Relaxed structures from a DFT study of the etch step *Zr + *OH + HCl(g) → *Zr-Cl + H2O(g) (HCl turning OH into H2O) on hydroxylated monoclinic ZrO2(-111), with 4.5 bridging OH per nm²

They can include metastable forms and reference structures, such as a clean host or a free molecule. Learned potentials proposed many of the starting structures, and made any amorphous part.

A slab (ClH13O78Zr36), relaxed in r2SCAN+rVV10 with the first 45 atoms held:
128
Lattice="11.9703 0 0 -4.9808 11.1149 0 0 0 25" pbc="T T F"
H 0.136 2.003 6.001
H 6.455 5.707 6.001
H 0.808 9.414 6
H 7.439 2.711 6.131
H 1.79 6.416 6.131
H -3.862 10.115 6.135
O -0.314 2.757 6.399
O 6.005 6.461 6.4
O 0.357 10.167 6.4
O 7.946 3.331 6.665
O 2.297 7.037 6.664
O -3.355 10.739 6.665
O 10.665 0.424 7.316
O 5.014 4.129 7.315
O -0.636 7.834 7.316
O 4.149 0.677 7.63
O 8.146 0.699 7.563
Zr 9.684 2.355 7.648
O -1.501 4.382 7.631
O 2.496 4.404 7.561
Zr 4.033 6.059 7.648
O -3.155 8.109 7.562
O 4.819 8.087 7.63
Zr -1.617 9.764 7.647
Zr 3.741 2.632 8.046
Zr -1.91 6.337 8.046
Zr 4.411 10.042 8.046
Zr 6.226 0.108 8.101
Zr 0.575 3.813 8.1
Zr 6.894 7.518 8.101
O 1.751 2.014 8.175
O 8.07 5.719 8.178
O 2.42 9.424 8.178
Zr 0.501 0.4 8.405
Zr 6.821 4.106 8.405
Zr 1.17 7.811 8.405
O 5.89 2.14 8.743
O 0.24 5.845 8.743
O 6.559 9.55 8.743
O -0.659 2.231 9.026
O 5.661 5.936 9.027
O 0.01 9.641 9.027
O 8.57 3.07 9.241
O 2.919 6.775 9.241
O -2.731 10.48 9.241
O 3.801 3.009 9.988
O -1.852 6.712 9.986
O 4.463 10.428 9.998
O 6.698 0.197 10.331
O 1.035 3.898 10.317
O 7.345 7.613 10.318
O 0.241 0.321 10.545
O 6.558 4.014 10.544
O 0.914 7.724 10.548
Zr 5.569 2.023 10.846
Zr -0.086 5.735 10.844
Zr 6.21 9.458 10.874
O 4.254 0.46 11.007
O -1.402 4.169 11.019
O 4.908 7.875 11.02
Zr -0.287 2.34 11.175
Zr 8.613 3.562 11.246
Zr 6.036 6.052 11.16
Zr 0.398 9.754 11.174
Zr -2.674 10.949 11.241
Zr 2.966 7.26 11.267
O 9.742 1.741 11.419
O 4.088 5.428 11.41
O -1.55 9.129 11.407
Zr 8.455 0.148 11.63
Zr 2.781 3.869 11.578
Zr -2.881 7.57 11.572
O 1.797 1.864 11.859
O 8.081 5.592 11.863
O 2.448 9.28 11.9
O 7.312 1.995 12.128
O 1.647 5.69 12.116
O -3.989 9.41 12.096
O 4.537 2.872 12.443
O -1.115 6.575 12.442
O 5.211 10.303 12.485
O -0.177 2.839 13.216
O 6.073 6.521 13.191
O 0.44 10.236 13.203
O 8.969 3.723 13.37
O 3.325 7.345 13.399
O -2.286 11.072 13.376
O 8.073 0.034 13.741
O 2.44 3.731 13.688
O -3.216 7.459 13.666
Zr 1.575 1.733 13.942
Zr 7.807 5.512 14.012
Zr 2.191 9.175 14.036
O 0.278 0.195 14.203
Zr 7.74 2.087 14.314
O 6.576 3.88 14.258
Zr 2.105 5.768 14.337
O 0.928 7.556 14.281
Zr -3.564 9.486 14.309
Zr 4.589 3.252 14.383
Zr -1.061 6.971 14.375
Zr 5.265 10.693 14.513
O 9.826 1.594 14.63
Zr -1.43 3.6 14.704
O 4.172 5.206 14.788
Zr 4.954 7.251 14.787
O -1.463 8.919 14.758
O 6.505 8.866 14.776
Zr -0.684 10.935 14.795
O 5.822 1.486 14.873
O 0.172 5.134 14.874
O 3.297 1.748 15.126
O -2.362 5.499 15.117
O 3.978 9.14 15.116
O 6.688 6.273 15.762
O 1.043 9.953 15.771
O 0.242 2.421 15.955
O 8.676 3.138 16.004
O 2.99 6.818 16.036
O -2.673 10.494 16.01
H 7.19 6.877 16.32
H 1.56 10.544 16.33
H -0.196 1.581 16.395
H 8.229 3.872 16.439
H 2.541 7.565 16.448
H 1.785 0.025 16.499
H 0.709 2.909 16.644
Cl 10.958 0.055 17.061

A slab (ClH11O77Zr36), relaxed in r2SCAN+rVV10 with the first 45 atoms held:
125
Lattice="11.9703 0 0 -4.9808 11.1149 0 0 0 25" pbc="T T F"
H 0.136 2.003 6.001
H 6.455 5.707 6.001
H 0.808 9.414 6
H 7.439 2.71 6.131
H 1.79 6.416 6.131
H -3.862 10.115 6.135
O -0.314 2.757 6.399
O 6.005 6.461 6.4
O 0.357 10.167 6.4
O 7.946 3.331 6.665
O 2.297 7.037 6.664
O -3.355 10.739 6.665
O 10.665 0.424 7.316
O 5.014 4.129 7.315
O -0.636 7.834 7.316
O 4.15 0.677 7.63
O 8.146 0.699 7.563
Zr 9.684 2.355 7.648
O -1.501 4.382 7.631
O 2.496 4.404 7.561
Zr 4.033 6.059 7.648
O -3.154 8.109 7.562
O 4.819 8.087 7.63
Zr -1.617 9.764 7.648
Zr 3.741 2.632 8.046
Zr -1.91 6.337 8.046
Zr 4.411 10.042 8.046
Zr 6.226 0.108 8.101
Zr 0.575 3.813 8.1
Zr 6.894 7.518 8.101
O 1.75 2.014 8.175
O 8.07 5.719 8.178
O 2.42 9.424 8.178
Zr 0.501 0.4 8.405
Zr 6.821 4.106 8.405
Zr 1.17 7.811 8.405
O 5.89 2.14 8.743
O 0.24 5.845 8.743
O 6.559 9.55 8.743
O -0.659 2.231 9.026
O 5.661 5.936 9.027
O 0.01 9.641 9.027
O 8.57 3.07 9.241
O 2.919 6.775 9.241
O -2.731 10.48 9.24
O 3.79 3.013 9.98
O -1.86 6.703 9.998
O 4.474 10.43 9.99
O 6.681 0.186 10.308
O 1.027 3.904 10.306
O 7.358 7.598 10.333
O 0.242 0.308 10.541
O 6.567 4.027 10.542
O 0.911 7.724 10.547
Zr 5.558 2.031 10.842
Zr -0.095 5.735 10.848
Zr 6.228 9.442 10.86
O 4.251 0.463 11.04
O -1.409 4.166 11.036
O 4.92 7.881 11.025
Zr -0.269 2.328 11.128
Zr 6.039 6.042 11.18
Zr 0.391 9.742 11.171
Zr 8.613 3.546 11.279
Zr 2.968 7.272 11.261
Zr -2.677 10.954 11.258
O 9.758 1.73 11.44
O 4.084 5.451 11.401
O -1.569 9.123 11.402
Zr 8.426 0.161 11.577
Zr 2.776 3.878 11.575
Zr -2.877 7.555 11.609
O 1.79 1.868 11.863
O 8.095 5.555 11.923
O 2.459 9.298 11.885
O 7.299 1.987 12.076
O 1.65 5.706 12.112
O -4 9.398 12.125
O 4.551 2.964 12.405
O -1.105 6.583 12.466
O 5.218 10.317 12.461
O -0.172 2.873 13.139
O 6.086 6.512 13.213
O 0.42 10.137 13.19
O 3.332 7.381 13.394
O -2.309 11.067 13.393
O 8.929 3.615 13.476
O 8.121 0.069 13.687
O 2.443 3.745 13.676
O -3.216 7.436 13.716
Zr 1.569 1.765 14.014
Zr 2.174 9.191 14.038
Zr 7.824 5.465 14.072
O 0.247 0.213 14.234
Zr 2.144 5.803 14.322
O 0.938 7.581 14.326
Zr -3.558 9.493 14.332
Zr 7.685 2.019 14.365
Zr 4.575 3.251 14.361
O 6.594 3.842 14.429
Zr -1.061 6.954 14.41
Zr 5.25 10.734 14.406
O 5.696 1.413 14.477
Zr -1.226 3.552 14.662
O 0.212 5.189 14.844
O 4.176 5.236 14.757
Zr 4.966 7.281 14.795
O -1.481 8.903 14.804
O 6.484 8.957 14.847
Zr -0.685 10.947 14.776
O 9.808 1.657 14.92
O -2.326 5.387 15.139
O 3.994 9.204 15.101
O 3.304 1.78 15.153
O 0.426 2.565 15.727
O 1.08 10.063 15.744
O 6.69 6.319 15.753
O 3.055 6.869 16.031
O -2.676 10.554 16.012
H 0.942 3.167 16.273
H 1.587 10.718 16.255
H 1.863 0.185 16.433
H 7.168 6.736 16.474
H 2.614 7.615 16.453
Cl 7.513 1.738 16.855

A slab (ClH11O77Zr36), relaxed in r2SCAN+rVV10 with the first 45 atoms held:
125
Lattice="11.9703 0 0 -4.9808 11.1149 0 0 0 25" pbc="T T F"
H 0.14 2 6
H 6.45 5.71 6
H 0.81 9.41 6
H 7.44 2.71 6.13
H 1.79 6.42 6.13
H -3.86 10.11 6.13
O -0.31 2.76 6.4
O 6.01 6.46 6.4
O 0.36 10.17 6.4
O 7.95 3.33 6.66
O 2.3 7.04 6.66
O -3.36 10.74 6.67
O 10.67 0.42 7.32
O 5.01 4.13 7.32
O -0.64 7.83 7.32
O 4.15 0.68 7.63
O 8.15 0.7 7.56
Zr 9.68 2.35 7.65
O -1.5 4.38 7.63
O 2.5 4.4 7.56
Zr 4.03 6.06 7.65
O -3.15 8.11 7.56
O 4.82 8.09 7.63
Zr -1.62 9.76 7.65
Zr 3.74 2.63 8.05
Zr -1.91 6.34 8.05
Zr 4.41 10.04 8.05
Zr 6.23 0.11 8.1
Zr 0.57 3.81 8.1
Zr 6.89 7.52 8.1
O 1.75 2.01 8.18
O 8.07 5.72 8.18
O 2.42 9.42 8.18
Zr 0.5 0.4 8.41
Zr 6.82 4.11 8.4
Zr 1.17 7.81 8.41
O 5.89 2.14 8.74
O 0.24 5.85 8.74
O 6.56 9.55 8.74
O -0.66 2.23 9.03
O 5.66 5.94 9.03
O 0.01 9.64 9.03
O 8.57 3.07 9.24
O 2.92 6.78 9.24
O -2.73 10.48 9.24
O 3.799 3.026 9.982
O -1.854 6.718 9.995
O 4.475 10.432 9.989
O 6.685 0.192 10.308
O 1.029 3.904 10.312
O 7.359 7.604 10.325
O 0.239 0.311 10.546
O 6.567 4.025 10.545
O 0.915 7.728 10.548
Zr 5.557 2.031 10.836
Zr -0.089 5.742 10.845
Zr 6.233 9.439 10.855
O 4.245 0.46 11.002
O -1.407 4.172 11.02
O 4.917 7.878 11.005
Zr -0.279 2.337 11.146
Zr 6.046 6.045 11.188
Zr 0.386 9.751 11.17
Zr 8.616 3.566 11.274
Zr 2.974 7.268 11.264
Zr -2.68 10.961 11.26
O 9.75 1.736 11.441
O 4.1 5.436 11.436
O -1.56 9.135 11.422
Zr 8.428 0.161 11.571
Zr 2.772 3.869 11.575
Zr -2.878 7.564 11.602
O 1.773 1.875 11.872
O 8.108 5.576 11.909
O 2.451 9.296 11.885
O 7.302 1.987 12.086
O 1.659 5.708 12.108
O -3.999 9.404 12.118
O 4.501 2.854 12.414
O -1.094 6.598 12.445
O 5.207 10.309 12.448
O -0.196 2.876 13.173
O 6.119 6.599 13.198
O 0.446 10.247 13.196
O 8.986 3.644 13.45
O 3.362 7.388 13.395
O -2.309 11.07 13.392
O 8.106 0.081 13.68
O 2.455 3.759 13.681
O -3.198 7.457 13.704
Zr 1.56 1.773 14.017
Zr 2.198 9.206 14.028
O 6.549 3.885 14.053
Zr 7.849 5.482 14.073
O 0.254 0.21 14.24
Zr 7.714 2.082 14.288
Zr 4.59 3.275 14.346
Zr 2.15 5.806 14.326
O 0.957 7.6 14.266
Zr -3.553 9.495 14.337
Zr -1.034 6.98 14.385
Zr 5.255 10.728 14.388
Zr -1.254 3.566 14.722
O 5.811 1.499 14.801
O 4.197 5.229 14.793
Zr 4.99 7.29 14.78
O -1.46 8.935 14.795
O 6.484 8.944 14.823
Zr -0.686 10.954 14.786
O 9.787 1.601 14.896
O 0.241 5.204 14.863
O 3.323 1.766 15.116
O -2.261 5.44 15.068
O 3.988 9.223 15.117
O 0.426 2.564 15.747
O 6.703 6.294 15.738
O 1.065 10 15.759
O 3.041 6.873 16.027
O -2.67 10.562 16.018
H 0.939 3.166 16.296
H 1.571 10.597 16.322
H 1.857 0.189 16.432
H 2.591 7.62 16.438
H 6.645 5.65 16.454
Cl 8.093 3.286 16.567

A slab (ClH11O77Zr36), relaxed in r2SCAN+rVV10 with the first 45 atoms held:
125
Lattice="11.9703 0 0 -4.9808 11.1149 0 0 0 25" pbc="T T F"
H 0.14 2 6
H 6.45 5.71 6
H 0.81 9.41 6
H 7.44 2.71 6.13
H 1.79 6.42 6.13
H -3.86 10.11 6.13
O -0.31 2.76 6.4
O 6.01 6.46 6.4
O 0.36 10.17 6.4
O 7.95 3.33 6.66
O 2.3 7.04 6.66
O -3.36 10.74 6.67
O 10.67 0.42 7.32
O 5.01 4.13 7.32
O -0.64 7.83 7.32
O 4.15 0.68 7.63
O 8.15 0.7 7.56
Zr 9.68 2.35 7.65
O -1.5 4.38 7.63
O 2.5 4.4 7.56
Zr 4.03 6.06 7.65
O -3.15 8.11 7.56
O 4.82 8.09 7.63
Zr -1.62 9.76 7.65
Zr 3.74 2.63 8.05
Zr -1.91 6.34 8.05
Zr 4.41 10.04 8.05
Zr 6.23 0.11 8.1
Zr 0.57 3.81 8.1
Zr 6.89 7.52 8.1
O 1.75 2.01 8.18
O 8.07 5.72 8.18
O 2.42 9.42 8.18
Zr 0.5 0.4 8.41
Zr 6.82 4.11 8.4
Zr 1.17 7.81 8.41
O 5.89 2.14 8.74
O 0.24 5.85 8.74
O 6.56 9.55 8.74
O -0.66 2.23 9.03
O 5.66 5.94 9.03
O 0.01 9.64 9.03
O 8.57 3.07 9.24
O 2.92 6.78 9.24
O -2.73 10.48 9.24
O 3.798 3.012 9.991
O -1.855 6.71 9.99
O 4.469 10.427 9.99
O 6.688 0.197 10.318
O 1.033 3.899 10.325
O 7.352 7.608 10.314
O 6.562 4.021 10.541
O 0.911 7.723 10.549
O 0.241 0.318 10.551
Zr 5.562 2.032 10.842
Zr -0.086 5.737 10.846
Zr 6.231 9.442 10.846
O 4.249 0.464 11.012
O -1.397 4.165 11.037
O 4.914 7.876 11.013
Zr -0.284 2.343 11.194
Zr 6.036 6.048 11.169
Zr 0.388 9.751 11.17
Zr 8.616 3.56 11.259
Zr 2.968 7.262 11.266
Zr -2.679 10.96 11.253
O 9.745 1.73 11.429
O 4.093 5.433 11.416
O -1.558 9.135 11.41
Zr 8.425 0.158 11.589
Zr 2.779 3.869 11.587
Zr -2.879 7.572 11.582
O 1.784 1.872 11.881
O 8.09 5.583 11.881
O 2.448 9.283 11.884
O 7.307 2 12.109
O 1.652 5.698 12.113
O -3.999 9.405 12.106
O 4.546 2.885 12.439
O -1.115 6.598 12.431
O 5.21 10.293 12.442
O 6.087 6.549 13.197
O 0.446 10.239 13.197
O -0.204 2.804 13.259
O 9.001 3.681 13.394
O 3.334 7.358 13.398
O -2.301 11.062 13.382
O 8.091 0.043 13.686
O 2.449 3.74 13.687
O -3.21 7.465 13.681
Zr 1.576 1.748 13.997
Zr 7.829 5.5 14.024
Zr 2.197 9.182 14.026
O 0.275 0.179 14.244
O 6.588 3.885 14.233
Zr 7.76 2.081 14.325
Zr 2.099 5.777 14.34
O 0.934 7.581 14.274
Zr -3.541 9.496 14.332
Zr 4.608 3.264 14.38
Zr -1.061 6.968 14.37
Zr 5.271 10.678 14.38
O 9.823 1.522 14.785
Zr -1.398 3.58 14.784
O 0.148 5.186 14.78
O 4.184 5.219 14.787
Zr 4.958 7.246 14.792
O -1.464 8.928 14.791
Zr -0.669 10.938 14.793
O 5.864 1.493 14.88
O 6.511 8.908 14.869
O 3.363 1.735 15.079
O -2.355 5.493 15.13
O 3.994 9.173 15.112
O 6.696 6.267 15.763
O 1.069 9.969 15.766
O 8.637 3.152 16.019
O 2.995 6.842 16.026
O -2.65 10.559 16.019
Cl 0.487 2.544 16.318
H 7.205 6.87 16.315
H 1.578 10.589 16.299
H 1.884 0.188 16.44
H 8.182 3.895 16.432
H 2.538 7.584 16.438

A slab (ClH11O77Zr36), relaxed in r2SCAN+rVV10 with the first 45 atoms held:
125
Lattice="11.9703 0 0 -4.9808 11.1149 0 0 0 25" pbc="T T F"
H 0.136 2.003 6.001
H 6.455 5.707 6.001
H 0.808 9.414 6
H 7.439 2.711 6.131
H 1.79 6.416 6.131
H -3.862 10.115 6.135
O -0.314 2.757 6.399
O 6.005 6.461 6.4
O 0.357 10.167 6.4
O 7.946 3.331 6.665
O 2.297 7.037 6.664
O -3.355 10.739 6.665
O 10.665 0.424 7.316
O 5.014 4.129 7.315
O -0.636 7.834 7.316
O 4.149 0.677 7.63
O 8.146 0.699 7.563
Zr 9.684 2.355 7.648
O -1.501 4.382 7.631
O 2.496 4.404 7.561
Zr 4.033 6.059 7.648
O -3.155 8.109 7.562
O 4.819 8.087 7.63
Zr -1.617 9.764 7.647
Zr 3.741 2.632 8.046
Zr -1.91 6.337 8.046
Zr 4.411 10.042 8.046
Zr 6.226 0.108 8.101
Zr 0.575 3.813 8.1
Zr 6.894 7.518 8.101
O 1.751 2.014 8.175
O 8.07 5.719 8.178
O 2.42 9.424 8.178
Zr 0.501 0.4 8.405
Zr 6.821 4.106 8.405
Zr 1.17 7.811 8.405
O 5.89 2.14 8.743
O 0.24 5.845 8.743
O 6.559 9.55 8.743
O -0.659 2.231 9.026
O 5.661 5.936 9.027
O 0.01 9.641 9.027
O 8.57 3.07 9.241
O 2.919 6.775 9.241
O -2.731 10.48 9.241
O 3.79 3.012 9.98
O -1.86 6.703 9.998
O 4.474 10.43 9.99
O 6.681 0.186 10.308
O 1.027 3.904 10.307
O 7.358 7.598 10.333
O 0.243 0.309 10.541
O 6.567 4.027 10.542
O 0.911 7.724 10.547
Zr 5.558 2.031 10.843
Zr -0.095 5.735 10.848
Zr 6.229 9.442 10.86
O 4.251 0.464 11.04
O -1.408 4.166 11.036
O 4.92 7.882 11.024
Zr -0.269 2.328 11.128
Zr 6.039 6.043 11.179
Zr 0.391 9.742 11.171
Zr 8.613 3.546 11.279
Zr 2.968 7.272 11.261
Zr -2.677 10.954 11.257
O 9.758 1.73 11.441
O 4.084 5.451 11.4
O -1.569 9.123 11.403
Zr 8.426 0.161 11.577
Zr 2.776 3.878 11.576
Zr -2.877 7.556 11.609
O 1.791 1.869 11.863
O 8.096 5.555 11.923
O 2.459 9.298 11.885
O 7.299 1.987 12.076
O 1.65 5.706 12.112
O -3.999 9.398 12.125
O 4.551 2.965 12.406
O -1.105 6.584 12.465
O 5.219 10.317 12.461
O -0.172 2.875 13.139
O 6.086 6.512 13.21
O 0.421 10.139 13.189
O 3.332 7.38 13.394
O -2.308 11.068 13.393
O 8.929 3.614 13.476
O 8.121 0.07 13.687
O 2.445 3.745 13.677
O -3.217 7.437 13.718
Zr 1.57 1.765 14.014
Zr 2.175 9.192 14.038
Zr 7.824 5.465 14.071
O 0.247 0.214 14.231
Zr 2.145 5.803 14.323
O 0.938 7.582 14.325
Zr -3.557 9.494 14.331
Zr 7.686 2.019 14.365
Zr 4.576 3.251 14.362
O 6.594 3.844 14.432
Zr -1.06 6.955 14.41
Zr 5.251 10.734 14.406
O 5.695 1.414 14.475
Zr -1.226 3.553 14.662
O 0.212 5.189 14.843
O 4.178 5.237 14.758
Zr 4.967 7.279 14.795
O -1.48 8.904 14.803
Zr -0.683 10.947 14.775
O 9.808 1.657 14.92
O 6.487 8.956 14.851
O -2.325 5.387 15.136
O 3.995 9.204 15.1
O 3.305 1.78 15.153
O 0.425 2.565 15.727
O 1.081 10.063 15.743
O 6.69 6.32 15.756
O 3.052 6.868 16.031
O -2.68 10.553 16.012
H 0.939 3.162 16.28
H 1.587 10.721 16.253
H 1.857 0.183 16.432
H 7.181 6.792 16.434
H 2.61 7.613 16.453
Cl 7.512 1.733 16.853
